Relaxed structures from a DFT study of the etch step *GaCl + *N + HF(g) + HF(g) → *GaCl-F + *N-H + HF(g) (HF splitting its H-F bond over GaCl and N, with a second HF as the proton's relay) on GaN(0001), with three Cl for every four top Ga atoms

They can include metastable forms and reference structures, such as a clean host or a free molecule. Learned potentials proposed many of the starting structures, and made any amorphous part.

A slab (Cl9F2Ga48H11N48), relaxed in r2SCAN+rVV10 with the first 57 atoms held:
118
Lattice="11.0056 0 0 -5.5028 9.5311 0 0 0 27.5" pbc="T T F"
H 1.829 0.009 6
H -0.906 1.589 6
H 1.829 3.167 6
H 7.332 3.187 6
H 4.597 4.766 6
H 7.332 6.345 6
H 1.829 6.364 6
H -0.906 7.943 6
H 1.829 9.522 6
N 7.339 0.003 7.02
N 4.586 1.589 6.954
N 10.085 1.589 7.02
N 1.836 3.18 7.02
N 7.339 3.174 7.02
N -0.917 4.766 6.954
N 4.582 4.766 7.02
N -3.667 6.357 7.02
N 1.836 6.351 7.02
N -0.921 7.943 7.02
N 4.586 7.943 6.954
N -3.667 9.528 7.02
Ga 3.708 0.068 7.603
Ga 0.917 1.589 7.639
Ga 6.341 1.589 7.603
Ga 3.708 3.109 7.603
Ga -1.795 3.245 7.603
Ga 0.838 4.766 7.603
Ga 6.42 4.766 7.639
Ga -1.795 6.286 7.603
Ga 3.708 6.422 7.603
Ga 0.917 7.943 7.639
Ga 6.341 7.943 7.603
Ga 3.708 9.463 7.603
N 3.668 0 9.56
N 9.171 0 9.56
N 0.917 1.589 9.56
N 6.42 1.589 9.56
N -1.834 3.177 9.56
N 3.668 3.177 9.56
N 0.917 4.766 9.56
N 6.42 4.766 9.56
N -1.834 6.354 9.56
N 3.668 6.354 9.56
N -4.586 7.943 9.56
N 0.917 7.943 9.56
Ga 1.834 0 10.198
Ga 7.337 0 10.198
Ga -0.917 1.589 10.198
Ga 4.586 1.589 10.198
Ga 1.834 3.177 10.198
Ga 7.337 3.177 10.198
Ga -0.917 4.766 10.198
Ga 4.586 4.766 10.198
Ga -3.669 6.354 10.198
Ga 1.834 6.354 10.198
Ga -0.917 7.943 10.198
Ga 4.586 7.943 10.198
N 1.834 0.004 12.13
N 7.332 0.002 12.141
N -0.918 1.59 12.132
N 4.582 1.572 12.149
N 1.843 3.201 12.122
N 4.598 4.763 12.144
N -3.659 6.354 12.137
N 1.822 6.365 12.143
N 4.582 7.935 12.135
N 7.341 3.174 12.152
N -0.926 4.752 12.156
N -0.918 7.943 12.155
Ga 0.928 1.612 12.735
Ga 9.17 -0.001 12.765
Ga 6.413 1.588 12.807
Ga 3.672 3.164 12.777
Ga 9.172 3.161 12.823
Ga 0.908 4.772 12.798
Ga 6.44 4.771 12.788
Ga -1.827 6.349 12.815
Ga 3.656 6.348 12.763
Ga -4.583 7.942 12.762
Ga 0.913 7.955 12.815
Ga -1.847 9.522 12.82
N 0.945 1.653 14.636
N 6.405 1.588 14.75
N 3.681 3.17 14.716
N 0.907 4.784 14.739
N 6.445 4.776 14.737
N 3.656 6.342 14.722
N 6.413 7.947 14.7
N 3.68 9.515 14.702
N 9.177 3.114 14.806
N -1.831 6.337 14.753
N 0.918 7.967 14.764
N -1.892 9.518 14.788
Ga 4.595 4.754 15.239
Ga 1.751 0.04 15.336
Ga -0.846 1.523 15.349
Ga 4.593 7.936 15.283
Ga 7.347 0.019 15.415
Ga 4.567 1.574 15.434
Ga 1.847 3.206 15.39
Ga 7.329 3.162 15.406
Ga -0.92 4.751 15.444
Ga -3.653 6.377 15.415
Ga 1.808 6.361 15.374
Ga -0.932 7.934 15.454
Cl 0.301 0.451 17.177
F 4.725 4.727 17.163
F 4.406 7.55 17.159
H 3.482 7.104 17.433
Cl 7.836 0.268 17.508
Cl 1.929 3.18 17.522
H 5.621 4.231 17.453
Cl -3.835 6.731 17.53
Cl 4.549 1.498 17.567
Cl 7.074 3.436 17.606
Cl -0.956 4.541 17.573
Cl 2.039 6.375 17.595
Cl -0.807 7.884 17.58

A slab (Cl9F2Ga48H11N48), relaxed in r2SCAN+rVV10 with the first 57 atoms held:
118
Lattice="11.0056 0 0 -5.5028 9.5311 0 0 0 27.5" pbc="T T F"
H 1.829 0.009 6
H -0.906 1.589 6
H 1.829 3.167 6
H 7.332 3.187 6
H 4.597 4.766 6
H 7.332 6.345 6
H 1.829 6.364 6
H -0.906 7.943 6
H 1.829 9.522 6
N 7.339 0.003 7.02
N 4.586 1.589 6.954
N 10.085 1.589 7.02
N 1.836 3.18 7.02
N 7.339 3.174 7.02
N -0.917 4.766 6.954
N 4.582 4.766 7.02
N -3.667 6.357 7.02
N 1.836 6.351 7.02
N -0.921 7.943 7.02
N 4.586 7.943 6.954
N -3.667 9.528 7.02
Ga 3.708 0.068 7.603
Ga 0.917 1.589 7.639
Ga 6.341 1.589 7.603
Ga 3.708 3.109 7.603
Ga -1.795 3.245 7.603
Ga 0.838 4.766 7.603
Ga 6.42 4.766 7.639
Ga -1.795 6.286 7.603
Ga 3.708 6.422 7.603
Ga 0.917 7.943 7.639
Ga 6.341 7.943 7.603
Ga 3.708 9.463 7.603
N 3.668 0 9.56
N 9.171 0 9.56
N 0.917 1.589 9.56
N 6.42 1.589 9.56
N -1.834 3.177 9.56
N 3.668 3.177 9.56
N 0.917 4.766 9.56
N 6.42 4.766 9.56
N -1.834 6.354 9.56
N 3.668 6.354 9.56
N -4.586 7.943 9.56
N 0.917 7.943 9.56
Ga 1.834 0 10.198
Ga 7.337 0 10.198
Ga -0.917 1.589 10.198
Ga 4.586 1.589 10.198
Ga 1.834 3.177 10.198
Ga 7.337 3.177 10.198
Ga -0.917 4.766 10.198
Ga 4.586 4.766 10.198
Ga -3.669 6.354 10.198
Ga 1.834 6.354 10.198
Ga -0.917 7.943 10.198
Ga 4.586 7.943 10.198
N 1.833 0.004 12.133
N 7.334 0.001 12.14
N -0.916 1.589 12.132
N 4.583 1.571 12.147
N 1.844 3.2 12.126
N 7.341 3.176 12.147
N 4.596 4.762 12.142
N -3.661 6.355 12.137
N 1.822 6.367 12.144
N 4.584 7.935 12.138
N -0.925 4.754 12.155
N -0.921 7.941 12.155
Ga 0.926 1.611 12.734
Ga 9.17 0 12.767
Ga 6.418 1.59 12.806
Ga 3.677 3.163 12.772
Ga 9.169 3.162 12.821
Ga 0.907 4.776 12.791
Ga 6.439 4.769 12.792
Ga -1.832 6.346 12.818
Ga 3.657 6.347 12.764
Ga -4.582 7.941 12.768
Ga 0.909 7.958 12.814
Ga -1.846 9.522 12.817
N 0.947 1.656 14.647
N 6.412 1.585 14.738
N 3.687 3.166 14.717
N 0.912 4.787 14.739
N 6.441 4.775 14.733
N 3.656 6.339 14.724
N 6.414 7.949 14.711
N 3.684 9.517 14.708
N 9.178 3.116 14.787
N -1.838 6.329 14.759
N 0.909 7.969 14.762
N -1.891 9.516 14.783
Ga 4.613 4.751 15.25
Ga 1.757 0.036 15.341
Ga -0.857 1.534 15.35
Ga 1.853 3.21 15.334
Ga 4.591 7.932 15.277
Ga 7.345 0.023 15.418
Ga 4.588 1.564 15.424
Ga -0.93 4.741 15.439
Ga -3.661 6.362 15.434
Ga 1.808 6.372 15.367
Ga 7.328 3.16 15.453
Ga -0.94 7.929 15.453
Cl 0.333 0.518 17.203
F 4.378 4.665 17.171
F 4.382 7.588 17.164
H 3.536 4.09 17.429
H 3.453 7.175 17.436
Cl 7.808 0.215 17.515
Cl 7.082 6.676 17.538
Cl 4.551 1.45 17.558
Cl 2.06 3.261 17.551
Cl 7.14 3.387 17.562
Cl -0.851 4.474 17.561
Cl 1.981 6.448 17.596
Cl -0.902 7.842 17.581

A slab (Cl9F2Ga48H11N48), relaxed in r2SCAN+rVV10 with the first 57 atoms held:
118
Lattice="11.0056 0 0 -5.5028 9.5311 0 0 0 27.5" pbc="T T F"
H 1.829 0.009 6
H -0.906 1.589 6
H 1.829 3.167 6
H 7.332 3.187 6
H 4.597 4.766 6
H 7.332 6.345 6
H 1.829 6.364 6
H -0.906 7.943 6
H 1.829 9.522 6
N 7.339 0.003 7.02
N 4.586 1.589 6.954
N 10.085 1.589 7.02
N 1.836 3.18 7.02
N 7.339 3.174 7.02
N -0.917 4.766 6.954
N 4.582 4.766 7.02
N -3.667 6.357 7.02
N 1.836 6.351 7.02
N -0.921 7.943 7.02
N 4.586 7.943 6.954
N -3.667 9.528 7.02
Ga 3.708 0.068 7.603
Ga 0.917 1.589 7.639
Ga 6.341 1.589 7.603
Ga 3.708 3.109 7.603
Ga -1.795 3.245 7.603
Ga 0.838 4.766 7.603
Ga 6.42 4.766 7.639
Ga -1.795 6.286 7.603
Ga 3.708 6.422 7.603
Ga 0.917 7.943 7.639
Ga 6.341 7.943 7.603
Ga 3.708 9.463 7.603
N 3.668 0 9.56
N 9.171 0 9.56
N 0.917 1.589 9.56
N 6.42 1.589 9.56
N -1.834 3.177 9.56
N 3.668 3.177 9.56
N 0.917 4.766 9.56
N 6.42 4.766 9.56
N -1.834 6.354 9.56
N 3.668 6.354 9.56
N -4.586 7.943 9.56
N 0.917 7.943 9.56
Ga 1.834 0 10.198
Ga 7.337 0 10.198
Ga -0.917 1.589 10.198
Ga 4.586 1.589 10.198
Ga 1.834 3.177 10.198
Ga 7.337 3.177 10.198
Ga -0.917 4.766 10.198
Ga 4.586 4.766 10.198
Ga -3.669 6.354 10.198
Ga 1.834 6.354 10.198
Ga -0.917 7.943 10.198
Ga 4.586 7.943 10.198
N 1.832 0 12.134
N -0.917 1.588 12.13
N 4.583 1.577 12.146
N 1.845 3.199 12.121
N 7.344 3.172 12.147
N 4.596 4.764 12.143
N -3.663 6.353 12.141
N 1.822 6.367 12.143
N 4.586 7.937 12.143
N 1.829 9.529 12.141
N -0.924 4.756 12.152
N -0.922 7.944 12.155
Ga 0.928 1.612 12.733
Ga 9.167 0.001 12.767
Ga 6.416 1.587 12.807
Ga 3.674 3.167 12.779
Ga 9.175 3.164 12.819
Ga 0.91 4.772 12.792
Ga 6.439 4.761 12.787
Ga -1.83 6.348 12.81
Ga 3.656 6.349 12.766
Ga -4.582 7.94 12.774
Ga 0.907 7.955 12.817
Ga -1.845 9.53 12.815
N 0.948 1.652 14.636
N 6.411 1.581 14.737
N 3.685 3.176 14.722
N 0.91 4.781 14.727
N 6.443 4.762 14.733
N 3.654 6.344 14.725
N 6.418 7.939 14.733
N 3.676 9.52 14.709
N 3.614 0.003 14.777
N 9.192 3.12 14.787
N -1.839 6.335 14.755
N 0.9 7.961 14.77
Ga 4.599 4.75 15.247
Ga 1.762 0.051 15.336
Ga -0.846 1.532 15.333
Ga 4.581 7.942 15.292
Ga 7.336 0.019 15.423
Ga 4.584 1.583 15.441
Ga 7.34 3.146 15.441
Ga 1.849 3.209 15.387
Ga -0.917 4.744 15.439
Ga -3.656 6.35 15.384
Ga 1.802 6.357 15.366
Ga -0.947 7.944 15.443
Cl 0.313 0.438 17.182
F 4.746 4.918 17.184
F 4.339 7.568 17.168
H 5.602 5.443 17.449
H 3.38 7.142 17.433
Cl 7.743 0.117 17.532
Cl 1.949 3.19 17.517
Cl 4.588 1.552 17.566
Cl 7.284 3.272 17.571
Cl -0.881 4.651 17.569
Cl 1.963 6.396 17.594
Cl 6.989 6.485 17.58
Cl -1.106 7.926 17.574

A slab (Cl9F2Ga48H11N48), relaxed in r2SCAN+rVV10 with the first 57 atoms held:
118
Lattice="11.0056 0 0 -5.5028 9.5311 0 0 0 27.5" pbc="T T F"
H 1.829 0.009 6
H -0.906 1.589 6
H 1.829 3.167 6
H 7.332 3.187 6
H 4.597 4.766 6
H 7.332 6.345 6
H 1.829 6.364 6
H -0.906 7.943 6
H 1.829 9.522 6
N 7.339 0.003 7.02
N 4.586 1.589 6.954
N 10.085 1.589 7.02
N 1.836 3.18 7.02
N 7.339 3.174 7.02
N -0.917 4.766 6.954
N 4.582 4.766 7.02
N -3.667 6.357 7.02
N 1.836 6.351 7.02
N -0.921 7.943 7.02
N 4.586 7.943 6.954
N -3.667 9.528 7.02
Ga 3.708 0.068 7.603
Ga 0.917 1.589 7.639
Ga 6.341 1.589 7.603
Ga 3.708 3.109 7.603
Ga -1.795 3.245 7.603
Ga 0.838 4.766 7.603
Ga 6.42 4.766 7.639
Ga -1.795 6.286 7.603
Ga 3.708 6.422 7.603
Ga 0.917 7.943 7.639
Ga 6.341 7.943 7.603
Ga 3.708 9.463 7.603
N 3.668 0 9.56
N 9.171 0 9.56
N 0.917 1.589 9.56
N 6.42 1.589 9.56
N -1.834 3.177 9.56
N 3.668 3.177 9.56
N 0.917 4.766 9.56
N 6.42 4.766 9.56
N -1.834 6.354 9.56
N 3.668 6.354 9.56
N -4.586 7.943 9.56
N 0.917 7.943 9.56
Ga 1.834 0 10.198
Ga 7.337 0 10.198
Ga -0.917 1.589 10.198
Ga 4.586 1.589 10.198
Ga 1.834 3.177 10.198
Ga 7.337 3.177 10.198
Ga -0.917 4.766 10.198
Ga 4.586 4.766 10.198
Ga -3.669 6.354 10.198
Ga 1.834 6.354 10.198
Ga -0.917 7.943 10.198
Ga 4.586 7.943 10.198
N 1.821 0.011 12.143
N 7.329 0.008 12.143
N -0.903 1.589 12.142
N 4.559 1.568 12.131
N 1.829 3.207 12.128
N 7.333 3.164 12.143
N -0.947 4.753 12.149
N 4.619 4.753 12.13
N 1.847 6.361 12.141
N -0.889 7.924 12.148
N 4.581 7.933 12.147
N -3.667 6.384 12.15
Ga 3.668 3.177 12.748
Ga 9.171 0.002 12.768
Ga 0.935 1.62 12.785
Ga 6.383 1.587 12.781
Ga 9.158 3.152 12.815
Ga 0.89 4.794 12.775
Ga 6.458 4.773 12.782
Ga 3.686 6.324 12.78
Ga -1.833 6.354 12.81
Ga 0.947 7.942 12.822
Ga -4.601 7.968 12.82
Ga -1.846 9.493 12.777
N 9.17 0.005 14.696
N 6.308 1.575 14.727
N 0.962 1.693 14.726
N 3.668 3.177 14.677
N 0.859 4.838 14.702
N 6.511 4.776 14.715
N 3.734 6.266 14.724
N -1.871 9.442 14.707
N 9.134 3.107 14.781
N -1.834 6.355 14.765
N 0.998 7.943 14.787
N 6.38 8.008 14.796
Ga 4.466 1.545 15.334
Ga 1.857 3.302 15.338
Ga 4.674 4.685 15.337
Ga 7.358 0.053 15.391
Ga -0.879 1.545 15.39
Ga 7.282 3.106 15.45
Ga -0.961 4.739 15.402
Ga -3.667 6.403 15.39
Ga -0.87 7.917 15.406
Ga 4.522 7.938 15.382
Ga 1.808 0.093 15.459
Ga 1.921 6.329 15.456
Cl 0.028 0.577 17.27
Cl 3.262 1.255 17.263
Cl 7.736 1.335 17.272
Cl 5.534 3.813 17.277
Cl 2.198 4.514 17.259
Cl 3.242 7.64 17.269
Cl -1.217 4.367 17.526
Cl -3.788 6.831 17.548
Cl -0.417 7.891 17.529
H 5.737 6.087 18.957
F 5.092 6.05 19.637
H 4.737 7.683 20.023
F 4.632 8.611 20.061

A slab (Cl9FGa48H10N48), relaxed in r2SCAN+rVV10 with the first 57 atoms held:
116
Lattice="11.0056 0 0 -5.5028 9.5311 0 0 0 27.5" pbc="T T F"
H 1.829 0.009 6
H -0.906 1.589 6
H 1.829 3.167 6
H 7.332 3.187 6
H 4.597 4.766 6
H 7.332 6.345 6
H 1.829 6.364 6
H -0.906 7.943 6
H 1.829 9.522 6
N 7.339 0.003 7.02
N 4.586 1.589 6.954
N 10.085 1.589 7.02
N 1.836 3.18 7.02
N 7.339 3.174 7.02
N -0.917 4.766 6.954
N 4.582 4.766 7.02
N -3.667 6.357 7.02
N 1.836 6.351 7.02
N -0.921 7.943 7.02
N 4.586 7.943 6.954
N -3.667 9.528 7.02
Ga 3.708 0.068 7.603
Ga 0.917 1.589 7.639
Ga 6.341 1.589 7.603
Ga 3.708 3.109 7.603
Ga -1.795 3.245 7.603
Ga 0.838 4.766 7.603
Ga 6.42 4.766 7.639
Ga -1.795 6.286 7.603
Ga 3.708 6.422 7.603
Ga 0.917 7.943 7.639
Ga 6.341 7.943 7.603
Ga 3.708 9.463 7.603
N 3.668 0 9.56
N 9.171 0 9.56
N 0.917 1.589 9.56
N 6.42 1.589 9.56
N -1.834 3.177 9.56
N 3.668 3.177 9.56
N 0.917 4.766 9.56
N 6.42 4.766 9.56
N -1.834 6.354 9.56
N 3.668 6.354 9.56
N -4.586 7.943 9.56
N 0.917 7.943 9.56
Ga 1.834 0 10.198
Ga 7.337 0 10.198
Ga -0.917 1.589 10.198
Ga 4.586 1.589 10.198
Ga 1.834 3.177 10.198
Ga 7.337 3.177 10.198
Ga -0.917 4.766 10.198
Ga 4.586 4.766 10.198
Ga -3.669 6.354 10.198
Ga 1.834 6.354 10.198
Ga -0.917 7.943 10.198
Ga 4.586 7.943 10.198
N 1.861 0.015 12.126
N 7.304 0.026 12.147
N 4.588 1.569 12.14
N 1.808 3.17 12.129
N -0.902 4.748 12.134
N 1.862 6.362 12.135
N 7.309 6.359 12.136
N -0.898 7.92 12.118
N 4.569 7.952 12.132
N 10.086 1.581 12.153
N 7.345 3.211 12.186
N 4.591 4.735 12.166
Ga 3.637 3.138 12.736
Ga -1.841 6.335 12.717
Ga -4.597 7.982 12.747
Ga 9.134 0.001 12.779
Ga 0.918 1.571 12.801
Ga 6.405 1.631 12.823
Ga -1.811 3.177 12.83
Ga 0.935 4.785 12.782
Ga 3.698 6.342 12.806
Ga 0.929 7.937 12.785
Ga -1.808 9.493 12.784
Ga 6.408 4.792 12.869
N -1.823 6.311 14.618
N 9.071 0.037 14.724
N 0.926 1.536 14.743
N 3.516 2.954 14.671
N 0.977 4.814 14.715
N 3.735 6.407 14.728
N 0.947 7.932 14.721
N -4.596 8.049 14.656
N -1.758 9.409 14.727
N 6.377 1.699 14.794
N -1.766 3.183 14.812
N 6.472 4.886 14.864
H 4.051 3.754 14.972
Ga -3.582 6.532 15.308
Ga 7.253 0.036 15.389
Ga 10.112 1.546 15.412
Ga 1.724 3.16 15.413
Ga -0.845 4.807 15.404
Ga 1.914 6.384 15.413
Ga -0.861 7.805 15.355
Ga 4.61 8.078 15.389
Ga -3.579 9.522 15.443
Ga 4.551 1.482 15.463
Ga 7.372 3.254 15.481
Ga 4.878 5.363 15.869
F 5.259 6.908 16.843
Cl -0.56 6.262 17.206
Cl -3.192 7.729 17.225
Cl 10.4 0.314 17.308
Cl 3.148 1.201 17.278
Cl 6.423 0.16 17.427
Cl 0.749 3.359 17.39
Cl 4.557 3.973 17.46
Cl 2.483 6.714 17.498
Cl 7.907 3.491 17.577

A slab (Cl9FGa48H10N48), relaxed in r2SCAN+rVV10 with the first 57 atoms held:
116
Lattice="11.0056 0 0 -5.5028 9.5311 0 0 0 27.5" pbc="T T F"
H 1.829 0.009 6
H -0.906 1.589 6
H 1.829 3.167 6
H 7.332 3.187 6
H 4.597 4.766 6
H 7.332 6.345 6
H 1.829 6.364 6
H -0.906 7.943 6
H 1.829 9.522 6
N 7.339 0.003 7.02
N 4.586 1.589 6.954
N 10.085 1.589 7.02
N 1.836 3.18 7.02
N 7.339 3.174 7.02
N -0.917 4.766 6.954
N 4.582 4.766 7.02
N -3.667 6.357 7.02
N 1.836 6.351 7.02
N -0.921 7.943 7.02
N 4.586 7.943 6.954
N -3.667 9.528 7.02
Ga 3.708 0.068 7.603
Ga 0.917 1.589 7.639
Ga 6.341 1.589 7.603
Ga 3.708 3.109 7.603
Ga -1.795 3.245 7.603
Ga 0.838 4.766 7.603
Ga 6.42 4.766 7.639
Ga -1.795 6.286 7.603
Ga 3.708 6.422 7.603
Ga 0.917 7.943 7.639
Ga 6.341 7.943 7.603
Ga 3.708 9.463 7.603
N 3.668 0 9.56
N 9.171 0 9.56
N 0.917 1.589 9.56
N 6.42 1.589 9.56
N -1.834 3.177 9.56
N 3.668 3.177 9.56
N 0.917 4.766 9.56
N 6.42 4.766 9.56
N -1.834 6.354 9.56
N 3.668 6.354 9.56
N -4.586 7.943 9.56
N 0.917 7.943 9.56
Ga 1.834 0 10.198
Ga 7.337 0 10.198
Ga -0.917 1.589 10.198
Ga 4.586 1.589 10.198
Ga 1.834 3.177 10.198
Ga 7.337 3.177 10.198
Ga -0.917 4.766 10.198
Ga 4.586 4.766 10.198
Ga -3.669 6.354 10.198
Ga 1.834 6.354 10.198
Ga -0.917 7.943 10.198
Ga 4.586 7.943 10.198
N 4.595 1.563 12.138
N 1.86 3.183 12.149
N 7.325 3.208 12.129
N 4.598 4.739 12.118
N -0.913 4.759 12.136
N 1.793 6.352 12.101
N -0.915 7.923 12.131
N 1.832 0.01 12.158
N 7.367 0.006 12.152
N -0.909 1.58 12.162
N -3.689 6.391 12.156
N 4.568 7.94 12.173
Ga 3.627 6.309 12.653
Ga 0.932 1.611 12.805
Ga 6.435 1.601 12.767
Ga 3.704 3.152 12.805
Ga 9.159 3.181 12.764
Ga 0.92 4.762 12.797
Ga 6.415 4.802 12.804
Ga -1.848 6.336 12.786
Ga 0.921 7.952 12.765
Ga -1.822 9.503 12.78
Ga 9.188 0.001 12.881
Ga 6.391 7.979 12.859
N 3.503 6.198 14.558
N 6.463 1.628 14.689
N 9.137 3.215 14.691
N 0.946 4.764 14.742
N 6.403 4.85 14.75
N -1.859 6.305 14.724
H 3.971 7.086 14.696
N 0.928 7.965 14.684
N -1.767 9.46 14.732
N 0.966 1.663 14.757
N 3.778 3.14 14.755
N -4.594 8.078 14.825
N 9.209 0.067 14.902
Ga 7.314 3.239 15.337
Ga 7.308 0.007 15.401
Ga 1.934 0.1 15.407
Ga 4.65 1.508 15.4
Ga -0.858 1.725 15.397
Ga 1.948 3.226 15.43
Ga -0.879 4.748 15.382
Ga 4.579 4.838 15.426
Ga 1.771 6.391 15.447
Ga -0.886 7.847 15.361
Ga -3.705 6.444 15.455
Ga 4.825 8.298 16.011
F 5.21 6.427 16.593
Cl 5.828 0.362 17.234
Cl 2.765 1.315 17.23
Cl -0.423 3.237 17.233
Cl 2.969 4.528 17.234
Cl -0.061 6.482 17.187
Cl 2.8 7.78 17.199
Cl -3.1 7.247 17.441
Cl 7.103 3.489 17.495
Cl 10.889 0.095 17.647

A slab (Cl9FGa48H10N48), relaxed in r2SCAN+rVV10 with the first 57 atoms held:
116
Lattice="11.0056 0 0 -5.5028 9.5311 0 0 0 27.5" pbc="T T F"
H 1.829 0.009 6
H -0.906 1.589 6
H 1.829 3.167 6
H 7.332 3.187 6
H 4.597 4.766 6
H 7.332 6.345 6
H 1.829 6.364 6
H -0.906 7.943 6
H 1.829 9.522 6
N 7.339 0.003 7.02
N 4.586 1.589 6.954
N 10.085 1.589 7.02
N 1.836 3.18 7.02
N 7.339 3.174 7.02
N -0.917 4.766 6.954
N 4.582 4.766 7.02
N -3.667 6.357 7.02
N 1.836 6.351 7.02
N -0.921 7.943 7.02
N 4.586 7.943 6.954
N -3.667 9.528 7.02
Ga 3.708 0.068 7.603
Ga 0.917 1.589 7.639
Ga 6.341 1.589 7.603
Ga 3.708 3.109 7.603
Ga -1.795 3.245 7.603
Ga 0.838 4.766 7.603
Ga 6.42 4.766 7.639
Ga -1.795 6.286 7.603
Ga 3.708 6.422 7.603
Ga 0.917 7.943 7.639
Ga 6.341 7.943 7.603
Ga 3.708 9.463 7.603
N 3.668 0 9.56
N 9.171 0 9.56
N 0.917 1.589 9.56
N 6.42 1.589 9.56
N -1.834 3.177 9.56
N 3.668 3.177 9.56
N 0.917 4.766 9.56
N 6.42 4.766 9.56
N -1.834 6.354 9.56
N 3.668 6.354 9.56
N -4.586 7.943 9.56
N 0.917 7.943 9.56
Ga 1.834 0 10.198
Ga 7.337 0 10.198
Ga -0.917 1.589 10.198
Ga 4.586 1.589 10.198
Ga 1.834 3.177 10.198
Ga 7.337 3.177 10.198
Ga -0.917 4.766 10.198
Ga 4.586 4.766 10.198
Ga -3.669 6.354 10.198
Ga 1.834 6.354 10.198
Ga -0.917 7.943 10.198
Ga 4.586 7.943 10.198
N 1.832 0.004 12.147
N 7.35 0.007 12.137
N 4.604 1.584 12.135
N 1.833 3.18 12.145
N 7.362 3.207 12.145
N 4.597 4.72 12.134
N -0.914 4.779 12.14
N 1.829 6.361 12.114
N 7.292 6.374 12.148
N -0.918 7.932 12.114
N 10.084 1.578 12.166
N 4.574 7.926 12.175
Ga 3.659 6.299 12.722
Ga 0.915 7.952 12.746
Ga 0.92 1.593 12.8
Ga 6.448 1.612 12.767
Ga 3.667 3.144 12.812
Ga -1.811 3.195 12.8
Ga 0.924 4.783 12.78
Ga 6.419 4.772 12.832
Ga -1.876 6.363 12.754
Ga -1.817 9.523 12.751
Ga 3.664 9.509 12.841
Ga 6.4 7.968 12.859
N 3.567 6.07 14.641
N 0.927 1.607 14.744
N 6.494 1.648 14.689
N 0.943 4.821 14.719
N -1.924 6.386 14.668
N 0.907 7.963 14.661
N -1.749 9.506 14.681
N 9.142 0.035 14.814
N 3.655 3.063 14.773
N -1.762 3.264 14.783
N 6.415 4.778 14.784
N -4.567 8.062 14.82
H 4.179 6.81 14.945
Ga -0.884 4.903 15.338
Ga -0.904 7.889 15.315
Ga 1.966 0.078 15.377
Ga 4.68 1.525 15.358
Ga -0.902 1.665 15.38
Ga 1.816 3.205 15.405
Ga 7.386 3.218 15.428
Ga 1.813 6.426 15.399
Ga 1.772 9.527 15.412
Ga 4.608 4.629 15.479
Ga 7.263 6.404 15.493
Ga 4.841 8.463 15.911
F 5.028 6.868 16.716
Cl 5.633 0.369 17.183
Cl -0.357 6.324 17.15
Cl 2.483 7.661 17.229
Cl 2.465 0.122 17.494
Cl 10.339 0.6 17.46
Cl 7.879 2.826 17.508
Cl 1.205 3.404 17.487
Cl 4.606 3.993 17.546
Cl -3.424 6.191 17.611

A slab (Cl9FGa48H10N48), relaxed in r2SCAN+rVV10 with the first 57 atoms held:
116
Lattice="11.0056 0 0 -5.5028 9.5311 0 0 0 27.5" pbc="T T F"
H 1.829 0.009 6
H -0.906 1.589 6
H 1.829 3.167 6
H 7.332 3.187 6
H 4.597 4.766 6
H 7.332 6.345 6
H 1.829 6.364 6
H -0.906 7.943 6
H 1.829 9.522 6
N 7.339 0.003 7.02
N 4.586 1.589 6.954
N 10.085 1.589 7.02
N 1.836 3.18 7.02
N 7.339 3.174 7.02
N -0.917 4.766 6.954
N 4.582 4.766 7.02
N -3.667 6.357 7.02
N 1.836 6.351 7.02
N -0.921 7.943 7.02
N 4.586 7.943 6.954
N -3.667 9.528 7.02
Ga 3.708 0.068 7.603
Ga 0.917 1.589 7.639
Ga 6.341 1.589 7.603
Ga 3.708 3.109 7.603
Ga -1.795 3.245 7.603
Ga 0.838 4.766 7.603
Ga 6.42 4.766 7.639
Ga -1.795 6.286 7.603
Ga 3.708 6.422 7.603
Ga 0.917 7.943 7.639
Ga 6.341 7.943 7.603
Ga 3.708 9.463 7.603
N 3.668 0 9.56
N 9.171 0 9.56
N 0.917 1.589 9.56
N 6.42 1.589 9.56
N -1.834 3.177 9.56
N 3.668 3.177 9.56
N 0.917 4.766 9.56
N 6.42 4.766 9.56
N -1.834 6.354 9.56
N 3.668 6.354 9.56
N -4.586 7.943 9.56
N 0.917 7.943 9.56
Ga 1.834 0 10.198
Ga 7.337 0 10.198
Ga -0.917 1.589 10.198
Ga 4.586 1.589 10.198
Ga 1.834 3.177 10.198
Ga 7.337 3.177 10.198
Ga -0.917 4.766 10.198
Ga 4.586 4.766 10.198
Ga -3.669 6.354 10.198
Ga 1.834 6.354 10.198
Ga -0.917 7.943 10.198
Ga 4.586 7.943 10.198
N -0.906 1.614 12.136
N -0.917 4.786 12.133
N 1.793 6.361 12.101
N -0.911 7.95 12.134
N 4.595 7.969 12.119
N -3.68 9.505 12.129
N 1.86 9.521 12.149
N 4.591 1.597 12.164
N 1.864 3.168 12.153
N 7.335 3.171 12.158
N 4.569 4.768 12.171
N 7.317 6.312 12.155
Ga 3.627 6.399 12.654
Ga 9.207 0.025 12.804
Ga 0.932 1.576 12.773
Ga 6.435 1.566 12.8
Ga -1.822 3.206 12.781
Ga 0.921 4.757 12.761
Ga -1.848 6.372 12.786
Ga 0.92 7.947 12.801
Ga 6.415 7.906 12.797
Ga -1.847 9.528 12.764
Ga 3.685 3.176 12.882
Ga 6.391 4.729 12.864
N 3.503 6.509 14.559
N 0.958 1.549 14.693
N -1.767 3.248 14.733
N 0.929 4.744 14.682
H 3.968 5.62 14.699
N -1.859 6.404 14.724
N 0.944 7.946 14.745
N 6.403 7.857 14.743
N -1.87 9.492 14.691
N 9.281 0.038 14.753
N 6.47 1.514 14.756
N 6.411 4.63 14.827
N 3.706 3.111 14.903
Ga -3.693 9.468 15.336
Ga 4.645 1.452 15.394
Ga -0.855 1.669 15.405
Ga 7.436 3.077 15.408
Ga 1.804 3.17 15.401
Ga -0.886 4.862 15.358
Ga 1.77 6.318 15.447
Ga 4.581 7.869 15.423
Ga -0.88 7.961 15.385
Ga 1.949 9.481 15.427
Ga 7.299 6.266 15.455
Ga 4.825 4.411 16.014
F 5.216 6.287 16.591
Cl 8.278 1.861 17.229
Cl 0.335 2.821 17.237
Cl 2.807 4.933 17.201
Cl -0.056 6.229 17.186
Cl 2.966 8.182 17.232
Cl -0.432 9.477 17.234
Cl -3.093 5.46 17.438
Cl -3.922 9.208 17.492
Cl 5.401 3.089 17.648
